Relaxed surfaces of Si9Ru2Fe7 (P-3m1)

Miller indices refer to the conventional cell with roughly a = 3.9 Å, c = 14.6 Å. A slab's termination, or an adsorbate's site, needn't be the most stable one. Unless it was free, the lattice is the bulk crystal's, which may come from another functional.

A (01-16) slab (42 Fe, 12 Ru and 54 Si atoms), relaxed in r2SCAN:
108
Lattice="3.9104 0 0 0 24.9952 0 0 0 24.6571" pbc="T T F"
Si 0 3.051 7.02
Si 0 5.688 7.204
Si 0 24.897 7.241
Ru 1.955 1.423 7.251
Fe 1.955 4.306 7.336
Fe 1.955 7.085 7.385
Si 0 8.461 7.354
Si 0 11.238 7.42
Si 0 21.883 7.394
Ru 1.955 23.425 7.38
Fe 1.955 9.852 7.484
Si 0 13.917 7.483
Si 0 16.615 7.506
Si 0 19.294 7.456
Fe 1.955 12.569 7.587
Fe 1.955 15.263 7.633
Fe 1.955 17.965 7.625
Fe 1.955 20.623 7.592
Si 1.955 2.781 9.167
Si 1.955 5.698 9.155
Ru 0 4.185 9.326
Fe 0 7.037 9.31
Si 1.955 8.44 9.274
Si 1.955 24.829 9.313
Ru 0 1.277 9.359
Fe 0 9.813 9.376
Si 1.955 11.172 9.392
Si 1.955 22.07 9.385
Fe 0 23.46 9.379
Fe 0 12.543 9.494
Si 1.955 13.901 9.462
Fe 0 15.259 9.548
Si 1.955 16.618 9.478
Fe 0 17.981 9.53
Si 1.955 19.335 9.46
Fe 0 20.714 9.487
Si 0 8.44 11.196
Fe 1.955 1.242 11.349
Si 0 5.519 11.304
Ru 1.955 6.964 11.286
Fe 1.955 9.786 11.279
Si 0 11.167 11.325
Si 0 22.123 11.309
Fe 1.955 23.489 11.299
Si 0 24.853 11.312
Si 0 2.6 11.403
Ru 1.955 4.059 11.394
Fe 1.955 12.538 11.381
Si 0 13.888 11.421
Fe 1.955 15.265 11.441
Si 0 16.627 11.417
Fe 1.955 17.996 11.411
Si 0 19.368 11.377
Fe 1.955 20.746 11.361
Fe 0 20.764 13.247
Si 1.955 22.133 13.24
Fe 0 23.496 13.216
Si 1.955 24.872 13.236
Fe 0 1.227 13.276
Si 1.955 2.598 13.332
Ru 0 9.706 13.264
Si 1.955 11.165 13.254
Fe 0 12.523 13.308
Si 1.955 13.907 13.345
Si 1.955 16.637 13.348
Fe 0 18.015 13.296
Si 1.955 19.392 13.28
Fe 0 3.98 13.378
Ru 0 6.801 13.371
Si 1.955 8.246 13.353
Fe 0 15.271 13.358
Si 1.955 5.326 13.461
Fe 1.955 20.78 15.127
Fe 1.955 23.501 15.109
Fe 1.955 1.222 15.163
Fe 1.955 18.047 15.17
Si 0 19.425 15.197
Si 0 22.142 15.18
Si 0 24.859 15.195
Si 0 2.593 15.265
Fe 1.955 3.952 15.281
Fe 1.955 6.729 15.347
Ru 1.955 9.581 15.331
Ru 1.955 12.488 15.298
Si 0 13.931 15.344
Fe 1.955 15.301 15.278
Si 0 16.691 15.272
Si 0 5.325 15.383
Si 0 8.067 15.502
Si 0 10.985 15.49
Fe 0 20.796 17.032
Fe 0 23.498 17.024
Fe 0 1.196 17.07
Fe 0 18.137 17.065
Si 1.955 2.527 17.237
Fe 0 3.913 17.173
Si 1.955 19.466 17.202
Si 1.955 22.145 17.151
Si 1.955 24.843 17.174
Si 1.955 5.304 17.303
Fe 0 6.68 17.272
Fe 0 9.459 17.321
Ru 0 15.335 17.277
Si 1.955 16.877 17.263
Ru 0 12.342 17.406
Si 1.955 13.863 17.416
Si 1.955 8.077 17.453
Si 1.955 10.714 17.637

A (11-20) slab (42 Fe, 12 Ru and 54 Si atoms), relaxed in r2SCAN:
108
Lattice="6.7731 0 0 0 14.5563 0 0 0 24.1961" pbc="T T F"
Si 3.387 0 7.004
Si 1.163 1.766 7.076
Si 5.611 12.79 7.076
Ru 5.636 0.899 7.179
Si 5.634 3.371 7.184
Si 3.386 4.915 7.211
Si 1.129 6.49 7.23
Si 5.644 8.066 7.23
Si 3.387 9.641 7.211
Si 1.139 11.185 7.184
Ru 1.138 13.658 7.179
Fe 3.371 2.567 7.274
Fe 1.126 4.141 7.314
Fe 5.641 5.715 7.344
Fe 3.387 7.278 7.349
Fe 1.132 8.841 7.344
Fe 5.647 10.415 7.314
Fe 3.403 11.99 7.274
Si 0 0 9.063
Si 4.531 1.795 9.098
Si 2.242 12.761 9.098
Ru 2.256 0.881 9.173
Fe 6.77 2.548 9.192
Si 2.259 3.351 9.15
Fe 4.511 4.136 9.236
Si 0.001 4.907 9.175
Si 4.516 6.494 9.192
Si 2.258 8.062 9.192
Si 6.772 9.649 9.175
Fe 2.262 10.42 9.236
Si 4.514 11.205 9.15
Fe 0.003 12.008 9.192
Ru 4.517 13.676 9.173
Fe 2.257 5.704 9.254
Fe 0 7.278 9.259
Fe 4.517 8.852 9.254
Si 3.387 0 11.113
Ru 5.644 0.891 11.112
Si 1.134 1.816 11.11
Fe 3.38 2.549 11.124
Si 5.645 3.35 11.119
Fe 1.12 4.135 11.136
Si 3.385 4.905 11.131
Fe 5.64 5.701 11.145
Si 1.128 6.494 11.135
Fe 3.387 7.278 11.147
Si 5.645 8.062 11.135
Fe 1.133 8.855 11.145
Si 3.388 9.651 11.131
Fe 5.654 10.421 11.136
Si 1.128 11.207 11.119
Fe 3.393 12.007 11.124
Si 5.639 12.74 11.11
Ru 1.129 13.665 11.112
Fe 0 7.278 13.049
Si 0 0 13.083
Ru 2.257 0.891 13.084
Si 4.521 1.816 13.086
Fe 6.766 2.549 13.072
Si 2.259 3.35 13.077
Fe 4.506 4.135 13.06
Si 6.771 4.905 13.065
Fe 2.254 5.701 13.051
Si 4.515 6.494 13.061
Si 2.258 8.062 13.061
Fe 4.519 8.855 13.051
Si 0.002 9.651 13.065
Fe 2.267 10.421 13.06
Si 4.514 11.207 13.077
Fe 0.007 12.007 13.072
Si 2.252 12.74 13.086
Ru 4.516 13.665 13.084
Fe 5.643 5.704 14.942
Fe 3.387 7.278 14.937
Fe 1.13 8.852 14.942
Ru 5.642 0.881 15.023
Fe 3.383 2.548 15.004
Si 5.646 3.351 15.046
Fe 1.125 4.136 14.96
Si 3.387 4.907 15.021
Si 1.129 6.494 15.004
Si 5.644 8.062 15.004
Si 3.386 9.649 15.021
Fe 5.649 10.42 14.96
Si 1.127 11.205 15.046
Fe 3.39 12.008 15.004
Ru 1.131 13.676 15.023
Si 3.387 0 15.133
Si 1.144 1.795 15.098
Si 5.629 12.761 15.098
Fe 0 7.278 16.847
Fe 6.757 2.567 16.922
Fe 4.513 4.141 16.883
Fe 2.254 5.715 16.853
Fe 4.519 8.841 16.853
Fe 2.26 10.415 16.883
Fe 0.016 11.99 16.922
Ru 2.249 0.899 17.017
Si 2.247 3.371 17.012
Si 0 4.915 16.985
Si 4.515 6.49 16.966
Si 2.258 8.066 16.966
Si 0 9.641 16.985
Si 4.526 11.185 17.012
Ru 4.524 13.658 17.017
Si 4.549 1.766 17.12
Si 2.224 12.79 17.12
Si 0 0 17.192

A (11-21) slab (42 Fe, 12 Ru and 54 Si atoms), relaxed in r2SCAN with the first 40 atoms held:
108
Lattice="6.7731 0 0 3.3865 14.687 0 0 0 25.9276" pbc="T T F"
Si 5.644 12.334 10.84
Ru 7.902 13.278 10.966
Si 3.387 14.166 11.086
Ru 2.258 0.368 11.205
Si 4.515 1.312 11.332
Fe 6.773 2.038 11.429
Si 2.258 2.827 11.535
Fe 4.515 3.607 11.64
Si 6.773 4.365 11.742
Fe 2.258 5.147 11.847
Si 4.515 5.923 11.951
Fe 6.773 6.693 12.055
Si 2.258 7.462 12.158
Fe 4.515 8.239 12.262
Si 6.773 9.02 12.367
Fe 2.258 9.779 12.469
Si 4.515 10.559 12.574
Fe 6.773 11.347 12.68
Si 9.031 12.074 12.777
Ru 4.515 13.018 12.904
Si 6.773 13.906 13.023
Ru 5.644 0.107 13.143
Si 1.129 1.051 13.27
Fe 3.387 1.778 13.367
Si 5.644 2.566 13.473
Fe 1.129 3.346 13.578
Si 3.387 4.105 13.68
Fe 5.644 4.887 13.785
Si 7.902 5.663 13.889
Fe 3.387 6.432 13.992
Si 5.644 7.202 14.096
Fe 7.902 7.978 14.2
Si 3.387 8.76 14.305
Fe 5.644 9.518 14.407
Si 7.902 10.298 14.512
Fe 3.387 11.087 14.618
Si 5.644 11.814 14.715
Ru 7.902 12.758 14.842
Si 3.387 13.646 14.961
Ru 5.644 14.534 15.081
Si 0.12 0.35 7.235
Ru 2.351 1.049 7.392
Si 4.56 1.919 7.438
Fe 6.738 2.596 7.676
Si 2.24 3.415 7.666
Si 6.791 4.917 7.845
Fe 4.538 4.179 7.875
Fe 2.258 5.682 8.098
Si 4.52 6.477 8.077
Fe 6.788 7.205 8.297
Si 2.275 8.001 8.276
Fe 4.527 8.752 8.5
Si 6.792 9.516 8.475
Si 6.929 14.069 8.548
Fe 9.045 10.29 8.705
Si 4.53 11.07 8.704
Si 9.015 12.612 8.834
Fe 6.804 11.801 8.882
Ru 4.512 13.509 8.954
Ru 5.587 0.533 9.249
Si 1.168 1.548 9.363
Fe 3.413 2.336 9.559
Si 5.641 3.097 9.61
Fe 1.122 3.855 9.773
Si 3.389 4.633 9.811
Fe 5.648 5.41 9.987
Si 7.904 6.184 10.028
Fe 3.389 6.953 10.192
Si 5.648 7.727 10.229
Fe 7.906 8.497 10.399
Si 3.391 9.287 10.435
Fe 5.645 10.034 10.6
Si 7.907 10.824 10.639
Fe 3.404 11.632 10.772
Si 4.534 0.753 15.251
Fe 6.776 1.5 15.263
Si 2.262 2.289 15.417
Fe 4.519 3.077 15.446
Si 6.777 3.824 15.614
Fe 2.261 4.622 15.65
Si 4.52 5.388 15.817
Fe 6.779 6.164 15.854
Si 2.267 6.939 16.019
Fe 4.52 7.71 16.06
Si 6.786 8.489 16.228
Fe 2.273 9.273 16.267
Si 4.531 10.023 16.445
Fe 6.779 10.8 16.49
Si 9.035 11.639 16.741
Ru 4.576 12.523 16.796
Ru 9.027 14.29 17.017
Si 1.15 0.448 17.247
Fe 3.371 1.285 17.168
Si 6.713 13.6 17.209
Si 5.643 2.027 17.359
Fe 1.128 2.81 17.35
Fe 5.644 4.354 17.543
Si 3.379 3.583 17.565
Fe 3.39 5.906 17.749
Si 7.902 5.104 17.763
Fe 7.919 7.426 17.946
Si 5.66 6.635 17.965
Si 3.39 8.209 18.183
Fe 5.661 8.931 18.168
Si 7.906 9.701 18.351
Fe 3.398 10.479 18.37
Si 5.653 11.192 18.545
Ru 7.829 12.071 18.684

A (0001) slab (7 Fe, 2 Ru and 9 Si atoms), relaxed in r2SCAN with the first 7 atoms held:
18
Lattice="3.9104 0 0 -1.9552 3.3865 0 0 0 28.0802" pbc="T T F"
Fe 1.955 1.129 11.374
Si 0 0 12.14
Fe 0 2.258 12.929
Si 1.955 1.129 13.712
Fe 0 0 14.488
Si 0 2.258 15.264
Fe 1.955 1.129 16.048
Si 0 0 7.329
Ru 0 2.258 8.196
Si 1.955 1.129 8.98
Fe 0 0 9.83
Si 0 2.258 10.592
Si 0 0 16.855
Fe 0 2.258 17.578
Si 1.955 1.129 18.398
Fe 0 0 19.112
Si 0 2.258 19.992
Ru 1.955 1.129 20.716
